Relaxed structures: amorphous Ti61Ba39 oxide

A learned potential made each cell by melting and quenching, and DFT then relaxed it at 0 K.

A cell of the glass, with its volume free (Ba15O61Ti23), relaxed in r2SCAN+rVV10:
99
Lattice="11.695 0 0 0 11.695 0 0 0 11.695" pbc="T T T"
Ti 0.885 3.114 0.132
O 8.125 7.382 0.292
O 2.303 9.986 0.361
O 8.106 3.922 0.511
O 2.633 6.888 0.769
O 1.731 1.765 0.927
O 8.384 1.207 1.023
O 4.155 3.386 1.02
O 1.115 4.688 0.981
Ba 10.148 5.833 0.953
Ti 10.552 9.386 1.099
O 7.048 10.434 1.074
Ti 3.757 1.685 1.155
Ti 7.031 8.568 1.152
Ti 2.061 8.496 1.349
O 10.505 11.169 1.394
O 5.389 1.011 1.519
O 0.256 8.326 1.713
Ti 8.531 11.196 1.92
O 9.026 9.195 2.074
O 5.687 5.448 2.307
Ba 6.729 2.862 2.707
Ba 3.101 4.947 2.73
O 6.205 8.309 2.764
O 2.933 8.81 2.909
Ba 0.462 0.93 2.959
O 8.118 6.493 3.041
O 3.223 1.088 3.091
Ba 5.215 10.793 3.196
O 10.503 5.106 3.33
Ti 6.252 6.548 3.537
O 7.952 11.398 3.512
Ti 8.968 5.368 4.201
O 4.416 3.471 4.426
O 4.412 6.627 4.357
O 8.626 3.466 4.501
Ti 3.368 8.08 4.549
O 1.732 2.849 4.646
Ti 3.533 1.858 4.723
O 10.225 1.208 4.808
O 6.784 5.292 4.937
Ba 8.942 8.999 4.866
O 0.697 11.021 4.93
O 5.22 0.966 5.072
Ba 0.345 5.594 5.287
O 9.525 6.393 5.536
O 2.015 7.619 5.528
O 4.218 9.439 5.48
O 6.768 7.965 5.668
Ti 9.405 2.599 5.835
Ti 5.393 4.35 5.758
Ti 11.054 11.683 5.899
O 11.078 3.315 6.219
O 2.86 1.403 6.424
Ti 1.2 2.463 6.4
Ti 6.436 0.842 6.532
Ti 5.728 9.087 6.525
O 6.583 10.672 6.53
O 8.192 1.303 6.637
O 6.224 3.001 6.589
O 10.114 10.408 6.647
O 4.558 5.151 7.059
Ba 2.217 10.519 7.063
O 0.212 0.948 7.244
O 1.711 3.78 7.436
Ba 7.704 6.087 7.429
O 8.771 3.648 7.486
O 11.597 6.266 7.659
Ba 2.78 6.768 7.998
O 5.117 8.377 8.083
O 6.058 1.198 8.295
Ti 7.414 2.719 8.355
O 9.573 8.362 8.574
O 0.684 8.795 8.551
Ba 3.844 3.037 8.823
Ba 11.031 4.039 8.806
Ti 11.254 7.46 8.895
Ba 10.643 10.787 9.139
O 6.48 3.906 9.214
O 1.778 11.348 9.457
O 6.998 7.188 9.595
O 8.445 2.002 9.88
Ti 5.872 8.764 9.873
O 9.743 6.32 10.002
O 7.371 9.672 9.989
O 4.469 10.162 9.96
Ti 8.692 7.816 10.145
O 3.557 5.554 10.161
O 0.83 6.509 10.202
O 1.627 3.715 10.337
Ti 2.995 11.011 10.635
Ba 6.353 0.312 10.794
O 3.776 0.952 11.069
Ti 2.053 5.621 11.106
O 10.165 8.981 11.1
Ba 5.977 5.453 11.36
O 10.744 2.968 11.538
Ti 8.939 2.518 11.578
O 5.619 8.256 11.674

A cell of the glass, with its volume free (Ba15O63Ti24), relaxed in r2SCAN+rVV10:
102
Lattice="11.7025 0 0 0 11.7025 0 0 0 11.7025" pbc="T T T"
O 3.593 3.717 0.158
O 1.648 8.752 0.206
O 5.768 1.281 0.281
O 6.604 4.01 0.277
Ti 5.016 4.822 0.278
O 5.586 7.799 0.53
Ba 8.493 9.659 0.531
O 3.598 10.826 0.498
Ti 5.061 9.694 0.724
O 10.834 1.932 1.27
O 8.037 2.066 1.439
O 1.171 3.941 1.426
Ti 2.267 9.854 1.383
O 10.727 8.679 1.532
Ba 0.784 6.671 1.638
Ti 1.24 1.416 1.75
O 10.222 5.003 1.748
O 6.313 10.319 1.724
O 0.906 11.203 1.672
O 4.93 5.526 2.012
O 2.961 1.569 2.051
O 3.841 8.814 2.074
Ti 9.448 1.421 2.337
Ti 5.497 7.267 2.416
O 9.978 11.206 2.523
Ti 11.249 3.76 2.585
Ba 7.691 4.48 2.631
O 7.229 7.094 2.577
Ti 11.317 9.826 2.677
Ba 5.514 0.924 2.784
O 1.415 9.111 3.043
O 0.685 2.079 3.34
O 9.741 2.831 3.517
Ba 2.883 3.855 3.589
O 8.142 0.566 3.709
O 2.374 6.603 3.736
O 0.297 4.713 3.884
Ti 3.082 8.216 3.922
O 4.914 7.667 4.129
O 10.329 9.332 4.203
O 5.964 3.249 4.327
Ti 9.097 10.832 4.368
O 4.67 10.818 4.553
Ba 8.353 7.438 4.892
O 7.595 9.954 5.034
O 2.651 8.598 5.601
Ba 8.277 2.133 5.657
O 6.547 5.718 5.669
Ti 5.945 10.648 5.709
Ba 11.534 2.762 5.767
Ti 5.752 4.188 5.843
O 9.867 5.382 5.753
Ba 0.573 6.853 5.789
O 9.916 11.681 5.768
O 2.382 2.24 5.946
O 6.125 0.66 6.317
O 3.974 4.487 6.347
Ba 2.546 11.256 6.338
Ba 4.439 7.123 6.923
O 1.29 4.388 7.072
O 5.091 9.747 7.093
O 6.606 3.29 7.227
O 0.294 9.798 7.167
Ti 2.85 3.292 7.264
O 9.082 7.342 7.405
Ti 10.874 11.147 7.36
Ti 9.566 5.42 7.497
O 0.224 0.829 7.637
O 9.507 3.461 7.683
Ti 5.879 1.598 7.998
O 4.128 1.984 7.976
O 8.073 1.289 8.143
O 1.997 6.664 8.272
O 7.71 9.793 8.388
O 11.074 5.696 8.497
Ti 8.008 3.433 8.842
Ti 1.179 5.208 8.805
O 8.116 5.241 8.824
Ti 8.13 8.068 8.77
O 6.411 7.386 8.907
Ti 4.838 10.124 8.907
O 3.254 10.87 8.91
O 5.934 0.007 9.015
O 9.95 11.081 8.976
Ti 8.045 11.49 9.116
O 2.236 3.634 9.294
O 3.981 8.353 9.306
Ba 1.422 8.906 9.376
O 6.394 2.558 9.648
Ba 10.805 1.557 10.143
Ti 5.296 7.616 10.305
O 8.825 3.134 10.444
O 8.916 7.954 10.354
Ba 3.723 1.248 10.581
O 4.718 5.896 10.56
O 5.713 9.63 10.615
O 8.175 0.376 10.839
O 0.793 5.221 10.764
Ba 9.711 5.557 10.984
O 1.337 1.976 11.422
Ti 7.176 2.083 11.41
Ti 1.798 3.745 11.383

A cell of the glass, with its volume free (Ba15O61Ti23), relaxed in r2SCAN+rVV10:
99
Lattice="11.3624 0 0 0 11.3624 0 0 0 11.3624" pbc="T T T"
O 7.712 11.338 0.271
O 10.34 6.433 0.38
O 4.746 2.143 0.527
O 8.339 8.656 0.631
Ba 1.512 7.87 0.733
O 1.861 2.317 0.757
Ba 5.197 4.66 0.75
O 10.352 3.638 0.954
Ti 3.306 1.229 1.07
O 4.077 10.718 1.372
Ba 10.123 10.621 1.761
O 3.771 6.516 1.888
O 1.403 10.184 2.045
Ba 6.376 1.13 2.217
Ba 5.872 8.485 2.51
Ti 10.196 2.71 2.645
O 6.82 5.729 2.61
Ba 9.315 6.073 2.644
O 3.127 1.194 2.901
O 8.755 1.646 2.937
O 0.112 1.514 3.097
Ti 2.778 10.535 3.079
Ba 1.775 3.743 3.198
O 1.346 6.582 3.163
O 4.84 3.828 3.37
Ti 3.113 6.846 3.502
O 3.139 8.681 3.451
O 10.408 4.077 3.741
O 7.778 10.6 3.733
O 9.521 8.292 3.809
Ti 5.882 5.147 4
O 4.857 10.799 3.961
O 5.033 6.792 4.382
O 1.772 10.932 4.64
Ti 8.6 0.814 4.806
O 10.155 10.742 4.772
O 6.774 1.301 4.859
Ti 0.329 0.748 4.984
Ba 0.591 8.396 5.037
Ti 8.688 9.326 4.983
O 2.876 5.434 5.076
O 6.686 8.855 5.052
Ti 6.205 10.791 5.098
Ba 4.141 1.91 5.165
O 9.898 1.82 5.432
O 1.32 2.341 5.432
O 6.951 4.618 5.401
Ti 5.369 7.824 6.064
O 3.866 8.582 6.257
Ba 9.658 4.308 6.412
O 7.928 10.887 6.366
O 9.09 8.509 6.604
O 11.335 6.343 6.733
O 5.297 11.202 6.714
O 0.6 0.383 6.818
Ti 3.308 5.194 6.765
O 4.667 3.74 6.937
O 4.982 6.187 6.966
Ti 6.314 4.66 7.198
Ti 0.997 2.207 7.348
O 2.068 3.918 7.545
O 7.758 6.116 7.462
O 6.38 8.478 7.639
O 0.889 8.768 7.67
Ba 2.856 10.419 7.705
O 10.794 2.553 7.981
Ti 8.127 7.755 8.043
Ti 6.68 10.78 7.988
O 7.553 3.643 8.082
O 2.458 6.32 8.08
Ti 0.439 7.124 8.192
Ba 10.386 10.429 8.377
O 7.163 0.918 8.644
O 2.139 1.579 8.693
O 10.012 7.652 8.892
Ba 4.907 2.25 9.24
O 5.862 5.029 9.171
O 7.987 9.653 9.205
Ti 1.964 4.773 9.272
Ba 4.743 7.264 9.38
O 5.162 10.724 9.37
O 9.636 4.684 9.57
Ti 7.652 5.064 9.615
O 7.786 6.963 9.938
Ba 8.968 2.064 10.013
O 0.751 6.075 9.953
O 0.76 3.545 10.147
O 3.402 4.645 10.196
O 3.034 9.01 10.292
Ti 1.317 1.646 10.447
O 11.202 0.731 10.557
O 2.852 0.392 10.746
Ti 10.822 4.775 10.844
Ti 9.582 7.795 10.759
Ti 7.314 9.763 10.943
Ti 4.128 10.248 10.867
O 10.769 9.07 11.002
O 7.497 4.077 11.067
O 5.645 9.07 11.331

A cell of the glass, with its volume free (Ba15O63Ti24), relaxed in r2SCAN+rVV10:
102
Lattice="11.4848 0 0 0 11.4848 0 0 0 11.4848" pbc="T T T"
Ti 10.159 4.961 0.029
O 4.372 6.069 0.117
Ti 0.766 0.634 0.237
Ba 8.491 1.731 0.205
O 1.353 2.377 0.162
Ba 9.854 9.537 0.261
O 4.122 0.293 0.436
O 0.675 5.021 0.428
Ba 6.926 6.377 0.453
Ti 2.713 5.499 0.779
O 9.805 6.604 0.965
Ba 4.501 2.783 1.068
O 5.481 8.926 1.128
O 10.768 0.616 1.201
O 7.695 10.705 1.244
O 6.928 3.625 1.29
O 9.673 3.873 1.286
O 2.113 7.097 1.271
O 1.848 11.198 1.315
Ti 0.155 6.974 1.433
O 11.435 8.611 2.097
Ti 3.624 11.332 2.216
O 3.206 4.754 2.358
Ba 0.202 3.462 2.874
O 3.263 9.614 2.87
O 5.409 11.131 2.863
O 0.209 6.036 2.958
O 4.543 7.163 2.984
Ti 5.083 8.896 3.048
Ti 7.38 10.927 3.006
O 3.116 1.276 3.07
Ti 7.136 3.75 3.057
O 6.62 5.597 3.129
O 7.612 1.536 3.228
Ba 0.379 10.806 3.309
O 6.985 9.116 3.43
Ti 4.742 5.356 3.52
O 5.409 3.466 3.634
Ba 9.296 6.868 3.893
O 9.118 10.846 3.936
Ba 2.12 7.515 4.026
O 8.496 4.274 4.32
O 10.088 2.203 4.882
Ba 4.783 1.285 5.016
Ti 8.368 1.279 4.962
O 4.955 8.964 5.019
O 11.04 8.678 5.145
O 4.144 5.462 5.151
O 6.899 11.251 5.176
O 10.927 4.941 5.372
Ti 6.647 9.474 5.589
O 11.406 11.204 5.633
O 8.381 8.691 5.707
Ti 9.761 10.081 5.69
Ti 9.569 3.975 5.844
O 7.379 2.318 6.004
O 1.257 2.102 6.074
O 2.93 11.295 6.331
O 9.218 0.313 6.431
Ti 11.104 1.375 6.376
O 1.791 7.477 6.532
Ba 6.09 4.48 6.788
Ba 1.65 4.69 6.75
Ti 0.209 8.286 6.898
O 8.627 4.952 7.246
O 3.832 2.322 7.273
Ti 2.343 1.005 7.419
O 10.273 2.955 7.385
O 6.401 9.51 7.352
O 10.208 9.582 7.494
Ba 3.777 9.131 7.604
O 10.966 6.983 7.914
O 0.449 0.602 8.011
Ba 7.482 0.464 8.18
O 4.037 4.698 8.331
Ba 8.283 7.633 8.332
O 0.981 9.068 8.488
Ti 9.262 3.929 8.8
Ti 11.169 10.666 8.849
O 1.803 2.746 8.88
O 3.237 0.309 8.995
Ti 3.647 3.028 8.994
O 7.99 2.849 9.177
O 0.987 5.301 9.235
O 5.781 6.512 9.215
Ti 0.897 7.133 9.269
O 2.871 7.258 9.434
O 9.626 11.143 9.591
Ti 4.187 5.995 9.709
O 4.92 2.209 9.98
O 8.927 5.343 10.126
O 4.887 9.87 10.094
Ti 4.657 0.259 10.21
O 10.674 3.484 10.175
Ti 1.063 3.702 10.299
O 0.594 10.733 10.506
O 6.529 0.173 10.573
O 3.011 4.252 10.683
O 7.597 8.707 10.69
O 0.258 7.619 10.822
Ti 6.417 9.856 11.331
Ba 2.694 9.143 11.387

A cell of the glass, with its volume free (Ba15O61Ti23), relaxed in r2SCAN+rVV10:
99
Lattice="11.5085 0 0 0 11.5085 0 0 0 11.5085" pbc="T T T"
Ti 4.109 8.484 0.012
Ti 7.248 4.403 0.174
O 10.478 1.357 0.348
O 9.259 4.372 0.322
O 3.012 5.039 0.253
O 1.949 0.599 0.389
O 7.869 2.374 0.565
O 3.858 10.091 0.59
Ti 6.614 0.954 0.745
O 9.481 7.204 0.675
O 2.407 7.754 0.728
Ba 3.474 2.547 1.092
Ti 10.38 5.623 1.13
O 7.375 10.953 1.157
Ti 9.681 2.617 1.341
O 4.69 7.451 1.541
Ti 3.048 6.21 1.653
O 7.385 7.879 1.91
O 5.395 1.135 2.017
O 7.105 4.978 1.984
Ba 1.53 10.069 1.979
O 10.94 3.955 2.059
O 10.332 9.461 2.323
Ti 5.951 6.387 2.501
Ti 9.251 7.923 2.515
O 4.418 5.246 2.64
O 1.698 5.712 2.775
Ba 5.426 10.033 2.758
O 9.078 1.993 2.902
O 10.224 6.428 2.943
O 1.916 2.882 3.166
Ti 0.722 4.204 3.429
Ba 6.442 3.01 3.551
O 11.376 0.161 3.819
O 2.686 0.24 3.88
O 2.955 8.781 3.966
Ti 10.254 10.111 4.099
Ti 1.259 1.394 4.213
O 5.987 6.928 4.153
O 9.054 8.573 4.291
O 11.147 2.772 4.362
Ti 9.552 1.596 4.756
O 9.034 11.263 4.926
O 4.477 2.031 5.003
O 0.172 9.313 5.072
O 0.872 4.777 5.196
Ba 3.54 5.829 5.205
O 5.19 10.948 5.24
O 8.07 2.362 5.384
Ti 2.049 9.17 5.415
Ti 3.718 0.384 5.544
O 5.63 4.281 5.692
Ba 10.779 6.854 5.761
O 1.585 1.71 5.905
Ba 6.692 8.594 5.912
Ti 11.432 3.372 6.25
O 2.474 10.614 6.396
O 10.377 1.741 6.497
Ti 4.735 2.976 6.568
O 2.467 7.879 6.664
O 10.145 4.498 6.767
Ba 7.198 0.448 6.902
Ba 7.622 4.799 7.032
O 8.443 7.238 7.143
O 3.351 3.933 7.152
O 3.83 1.306 7.374
O 5.023 6.893 7.439
Ba 11.474 11.107 7.451
O 4.942 9.63 7.692
O 8.657 10.108 7.834
O 0.784 3.332 7.884
Ti 3.936 8.221 7.885
O 5.993 2.76 8.036
O 10.876 8.374 8.04
Ti 2.381 2.492 8.187
Ti 9.111 8.449 8.303
O 1.585 0.989 9.043
O 8.271 1.569 9.119
Ba 10.088 3.457 9.309
O 1.773 5.688 9.279
Ba 4.601 5.214 9.459
Ti 6.809 2.451 9.649
Ba 3.873 11.233 9.552
O 3.014 3.192 9.745
O 7.625 4.138 9.71
O 3.446 8.328 9.71
O 8.592 8.353 10.09
Ba 0.692 7.903 10.178
O 11.472 10.837 10.278
O 5.985 0.885 10.494
Ti 1.599 4.55 10.57
Ba 8.957 10.976 10.62
O 0.624 2.972 10.744
Ti 0.668 0.968 10.779
O 6.747 6.143 11.128
O 5.97 8.698 11.058
O 5.745 3.476 11.26
O 0.245 5.667 11.478
Ti 7.453 7.759 11.451

A cell of the glass, with its volume free (Ba15O63Ti24), relaxed in r2SCAN+rVV10:
102
Lattice="11.499 0 0 0 11.499 0 0 0 11.499" pbc="T T T"
O 8.054 2.269 0.018
O 3.582 5.483 0.228
O 11.104 2.888 0.298
O 7.102 5.007 0.325
O 9.608 9.692 0.387
Ba 7.519 11.303 0.724
Ti 4.175 2.104 0.851
Ba 5.472 7.146 0.896
Ti 3.426 10.213 0.874
O 5.599 3.265 1.529
O 1.818 9.993 1.611
O 3.591 0.609 1.67
Ti 2.222 5.128 1.672
Ba 9.094 3.938 1.907
O 1.392 6.744 1.874
O 9.586 1.315 2.04
O 4.729 9.651 2.018
O 3.156 3.353 2.088
Ba 0.957 1.711 2.456
Ba 10.873 9.506 2.648
O 9.961 6.644 2.656
O 3.782 5.787 2.773
Ti 4.748 4.247 2.898
O 0.893 4.514 3.013
Ti 0.053 6.291 3.333
O 6.394 4.949 3.452
O 7.985 11.192 3.46
Ba 3.157 8.176 3.666
Ba 5.144 0.29 3.81
Ti 9.425 1.203 3.756
O 10.894 0.123 4.015
O 7.794 2.527 4.02
O 0.649 7.79 4.158
O 10.54 2.764 4.254
O 4.68 3.313 4.562
Ba 8.196 6.938 4.625
O 6.655 9.097 4.722
O 1.679 2.325 4.786
Ti 6.726 3.661 4.886
Ti 0.372 3.836 5.01
O 10.988 5.482 5.015
Ti 7.881 10.437 5.082
O 4.181 9.926 5.224
O 9.274 9.365 5.486
Ti 3.162 2.873 5.722
O 8.851 0.678 5.893
O 3.567 0.949 5.932
O 2.097 4.622 5.907
O 7.497 4.898 5.889
O 4.877 7.436 6.121
O 6.479 11.208 6.215
Ba 11.456 0.713 6.389
Ti 5.579 8.985 6.354
O 1.684 9.839 6.385
O 6.335 2.569 6.478
Ba 0.986 7.206 6.592
Ti 3.249 10.744 6.553
Ti 7.374 1.158 6.847
O 0.108 3.311 6.789
O 9.846 7.242 7.027
O 7.239 8.712 7.368
Ti 9.305 8.83 7.352
O 3.235 3.036 7.501
Ba 9.464 4.722 7.518
Ba 5.334 5.349 7.795
O 10.89 9.774 7.771
O 4.486 10.041 7.784
Ti 1.498 4.205 7.878
O 1.978 0.023 8.276
Ti 1.209 9.898 8.398
O 0.336 5.452 8.481
O 7.592 1.207 8.643
O 7.634 6.35 8.803
O 2.391 8.613 8.789
Ba 4.583 1.236 8.908
O 2.883 5.311 8.892
O 5.223 7.611 9.199
O 8.852 9.029 9.242
O 10.223 2.893 9.252
O 1.311 3.222 9.433
Ti 6.996 8.221 9.368
O 7.649 3.806 9.615
Ti 4.268 9.226 9.715
Ti 8.784 2.028 9.858
O 4.965 3.89 10.056
O 9.669 0.341 10.182
O 6.086 9.701 10.161
O 0.391 9.875 10.159
Ti 10.027 10.049 10.239
Ti 3.099 4.319 10.384
Ti 11.325 4.019 10.496
Ti 8.145 5.765 10.452
Ba 1.025 0.906 10.566
O 3.589 10.87 10.551
O 9.922 5.332 10.731
Ba 1.29 7.358 10.796
O 3.029 2.43 11.011
O 7.599 7.465 11.017
Ti 6.483 3.382 11.07
O 5.604 1.576 11.256
O 3.607 8.513 11.314
O 1.331 4.792 11.459
